Relaxed structures from a DFT study of Co substituting for Al at the coincidence interface of RuAl(110) with Ti-terminated TiN(111)

They can include metastable forms and reference structures, such as a clean host or a free molecule. Learned potentials proposed many of the starting structures, and made any amorphous part.

A slab (Al77CoN63Ru78Ti84, net moment 19.6 μB), relaxed in r2SCAN with the first 68 atoms held:
303
Lattice="-2.9827 8.4365 0 -17.8964 -4.2182 0 0 0 33.09" pbc="T T F"
N -14.542 -3.151 12.512
N -12.57 -0.913 12.497
N -15.535 -0.338 12.491
N -18.515 0.248 12.505
N -10.617 1.309 12.548
N -13.598 1.882 12.526
N -16.556 2.457 12.535
N -11.647 4.104 12.512
N -14.607 4.693 12.485
N -3.623 5.074 12.537
N -17.485 -2.55 12.551
N -9.612 -1.518 12.564
N -4.587 0.071 12.612
N -7.617 0.705 12.587
N -2.596 2.283 12.603
N -5.631 2.909 12.602
N -19.497 3.048 12.554
N -8.658 3.514 12.564
N -6.622 5.694 12.595
N -9.627 6.313 12.62
N -4.571 7.875 12.579
Ti -11.995 2.434 13.645
Ti -12.896 -2.577 13.671
Ti -15.791 -1.997 13.681
Ti -18.78 -1.41 13.663
Ti -7.98 -0.923 13.706
Ti -10.929 -0.317 13.71
Ti -13.887 0.222 13.735
Ti -16.855 0.752 13.744
Ti -19.837 1.321 13.712
Ti -8.972 1.828 13.741
Ti -14.958 3.036 13.662
Ti -3.946 3.429 13.73
Ti -17.883 3.623 13.701
Ti -20.792 4.231 13.72
Ti -12.997 5.222 13.688
Ti -4.922 6.165 13.694
Ti -7.95 6.827 13.738
Ti -2.849 0.608 13.771
Ti -5.904 1.201 13.764
Ti -7.011 4.033 13.758
Ti -10.038 4.619 13.76
Ru -15.47 -3.628 15.797
Ru -12.335 0.42 15.821
Ru -9.36 0.365 15.821
Ru -15.378 0.53 15.838
Ru -18.414 0.641 15.845
Ru -15.34 4.634 15.788
Ru -6.486 0.363 15.936
Ru -0.652 0.641 15.897
Ru -12.19 4.625 15.875
Ru -6.302 4.822 15.922
Ru -3.452 4.836 15.864
Al -13.932 -1.593 16.047
Ru -3.638 0.549 16
Ru -9.165 4.659 15.965
Al -10.859 -1.746 16.077
Al -17.003 -1.483 16.068
Al -13.752 2.548 16.07
Al -10.732 2.527 16.069
Al -7.798 2.546 16.138
Al -16.845 2.63 16.089
Al -2.088 2.718 16.123
Al -19.919 2.755 16.115
Al -7.808 -1.767 16.24
Al -4.996 2.647 16.172
Al -4.99 6.977 16.248
Al -7.888 6.814 16.363
Co -15.56 -0.273 4.714
Ti -17.888 -4.197 6.53
Ti -12.91 -2.576 6.486
Ti -15.887 -1.949 6.51
Ti -18.866 -1.389 6.52
Ti -7.919 -0.965 6.538
Ti -10.914 -0.364 6.514
Ti -13.941 0.217 6.508
Ti -2.98 0.623 6.546
Ti -16.853 0.792 6.515
Ti -19.872 1.413 6.526
Ti -8.914 1.846 6.537
Ti -11.906 2.44 6.516
Ti -14.891 3.02 6.487
Ti -3.972 3.434 6.548
Ti -17.882 3.63 6.512
Ti -9.91 4.661 6.538
Ti -12.898 5.256 6.51
Ti -4.967 6.245 6.545
Ti -5.945 1.235 6.554
Ti -6.941 4.049 6.556
Ti -7.932 6.862 6.557
N -16.224 -3.684 7.624
N -11.245 -2.051 7.617
N -14.228 -1.457 7.635
N -9.255 0.165 7.644
N -12.229 0.764 7.626
N -1.313 1.151 7.649
N -15.227 1.358 7.642
N -18.222 1.959 7.63
N -10.252 2.978 7.642
N -13.24 3.574 7.614
N -2.306 3.956 7.647
N -16.218 4.166 7.602
N -11.246 5.791 7.644
N -3.299 6.775 7.648
N -17.218 -0.861 7.651
N -6.275 -0.439 7.675
N -4.291 1.76 7.675
N -7.269 2.373 7.672
N -5.288 4.571 7.674
N -8.266 5.185 7.673
N -6.281 7.388 7.676
Ti -14.57 -3.147 8.821
Ti -17.542 -2.554 8.848
Ti -9.591 -1.516 8.841
Ti -12.565 -0.918 8.825
Ti -18.548 0.278 8.849
Ti -10.582 1.296 8.847
Ti -13.561 1.89 8.828
Ti -16.561 2.487 8.829
Ti -19.535 3.082 8.845
Ti -11.587 4.111 8.846
Ti -14.572 4.703 8.818
Ti -15.559 -0.327 8.862
Ti -4.622 0.087 8.898
Ti -7.605 0.694 8.877
Ti -2.625 2.279 8.87
Ti -5.612 2.892 8.889
Ti -8.599 3.508 8.881
Ti -3.628 5.094 8.867
Ti -6.613 5.707 8.885
Ti -9.596 6.316 8.874
Ti -4.622 7.908 8.87
N -12.906 -2.599 10.068
N -15.879 -2.015 10.087
N -18.863 -1.41 10.101
N -7.938 -0.978 10.123
N -10.918 -0.377 10.089
N -13.896 0.214 10.078
N -2.961 0.61 10.135
N -16.88 0.806 10.084
N -5.949 1.226 10.147
N -19.863 1.402 10.101
N -8.934 1.836 10.12
N -11.919 2.434 10.083
N -14.906 3.02 10.067
N -3.962 3.416 10.125
N -17.878 3.614 10.082
N -6.954 4.036 10.137
N -20.855 4.215 10.107
N -9.935 4.65 10.118
N -12.914 5.249 10.083
N -4.951 6.236 10.127
N -7.938 6.85 10.145
Ti -16.206 -3.685 11.347
Ti -11.242 -2.051 11.325
Ti -14.213 -1.463 11.313
Ti -17.207 -0.879 11.326
Ti -12.261 0.762 11.333
Ti -15.223 1.347 11.344
Ti -18.196 1.917 11.349
Ti -10.28 2.971 11.345
Ti -13.267 3.565 11.309
Ti -16.225 4.159 11.312
Ti -6.28 -0.448 11.389
Ti -9.279 0.169 11.36
Ti -1.288 1.132 11.377
Ti -4.27 1.754 11.417
Ti -7.278 2.36 11.391
Ti -2.31 3.937 11.358
Ti -5.304 4.562 11.386
Ti -8.296 5.195 11.407
Ti -11.267 5.785 11.373
Ti -3.272 6.752 11.363
Ti -6.266 7.378 11.399
Al -16.899 -3.651 18.091
Ru -15.395 -1.578 18.083
Ru -12.376 -1.64 18.078
Ru -18.389 -1.536 18.13
Al -10.867 0.449 18.075
Al -16.878 0.545 18.081
Al -13.862 0.483 18.064
Ru -15.346 2.602 18.092
Ru -12.336 2.561 18.105
Ru -9.368 2.567 18.146
Ru -18.371 2.662 18.107
Al -16.867 4.732 18.051
Al -13.844 4.673 18.063
Al -1.971 4.784 18.104
Ru -9.386 -1.673 18.153
Al -7.918 0.464 18.155
Al -4.971 0.512 18.222
Al -1.992 0.568 18.171
Ru -6.416 2.605 18.187
Ru -3.462 2.656 18.172
Al -10.84 4.656 18.151
Al -7.854 4.699 18.21
Al -4.911 4.752 18.173
Ru -3.456 6.9 18.18
Ru -9.395 6.783 18.279
Ru -6.411 6.862 18.281
Al -16.864 -1.579 20.225
Al -13.87 -1.609 20.192
Al -10.898 -1.629 20.237
Ru -18.359 0.532 20.231
Ru -15.362 0.51 20.21
Ru -12.379 0.485 20.211
Ru -9.41 0.478 20.245
Ru -0.46 0.546 20.244
Al -19.845 2.647 20.249
Al -16.857 2.623 20.21
Al -13.857 2.598 20.206
Ru -18.352 4.744 20.2
Ru -15.361 4.709 20.191
Ru -12.38 4.693 20.229
Al -7.93 -1.627 20.32
Ru -6.434 0.494 20.291
Ru -3.446 0.525 20.294
Al -10.88 2.589 20.251
Al -7.911 2.598 20.293
Al -4.931 2.624 20.299
Al -1.96 2.641 20.261
Ru -9.393 4.698 20.283
Ru -6.404 4.726 20.296
Ru -3.427 4.749 20.268
Al -4.911 6.856 20.334
Al -7.908 6.83 20.364
Al -16.854 -3.693 22.326
Ru -18.366 -1.574 22.345
Ru -15.343 -1.586 22.316
Ru -12.387 -1.611 22.338
Al -16.854 0.513 22.343
Al -10.903 0.494 22.349
Ru -18.363 2.614 22.331
Ru -15.346 2.599 22.316
Ru -12.381 2.603 22.345
Al -16.853 4.72 22.304
Al -13.879 4.712 22.328
Ru -9.415 -1.618 22.386
Al -13.883 0.502 22.354
Al -7.924 0.496 22.377
Al -4.932 0.507 22.394
Al -1.938 0.52 22.375
Ru -9.405 2.606 22.39
Ru -6.42 2.615 22.411
Ru -3.439 2.624 22.39
Al -10.901 4.711 22.363
Al -7.909 4.722 22.39
Al -4.912 4.735 22.392
Al -1.927 4.737 22.398
Ru -9.411 6.826 22.425
Ru -6.413 6.841 22.43
Ru -3.423 6.848 22.392
Al -16.838 -1.641 24.302
Al -16.86 2.659 24.299
Al -13.854 -1.604 24.431
Ru -12.401 0.505 24.448
Al -13.853 2.62 24.428
Ru -18.343 4.728 24.433
Ru -15.372 4.713 24.436
Al -10.916 -1.604 24.468
Al -7.927 -1.604 24.509
Ru -9.416 0.502 24.458
Ru -6.426 0.504 24.481
Ru -3.43 0.503 24.485
Ru -0.44 0.525 24.467
Al -19.849 2.619 24.464
Al -10.908 2.612 24.48
Al -7.917 2.613 24.508
Al -4.919 2.614 24.511
Al -1.964 2.611 24.464
Ru -12.396 4.724 24.454
Ru -9.408 4.718 24.474
Ru -6.412 4.723 24.48
Ru -3.417 4.725 24.484
Al -7.91 6.829 24.526
Al -4.904 6.835 24.508
Ru -18.288 0.497 24.632
Ru -15.413 0.516 24.611
Ru -18.187 -1.496 26.436
Ru -15.507 -1.492 26.431
Ru -18.188 2.509 26.441
Ru -15.511 2.515 26.422
Al -16.797 -3.807 26.508
Al -10.896 0.519 26.533
Al -13.937 4.671 26.527
Al -16.899 4.819 26.495
Ru -12.387 -1.603 26.565
Ru -9.453 -1.631 26.575
Al -13.792 0.51 26.61
Al -7.946 0.49 26.554
Al -4.931 0.496 26.569
Al -1.882 0.557 26.552
Ru -12.403 2.625 26.566
Ru -9.413 2.629 26.582
Ru -6.425 2.601 26.594
Ru -3.42 2.604 26.595
Al -10.908 4.735 26.554
Al -7.896 4.741 26.559
Al -4.931 4.713 26.558
Al -2.018 4.721 26.634
Ru -9.413 6.832 26.596
Ru -3.426 6.835 26.596
Ru -6.382 6.859 26.596
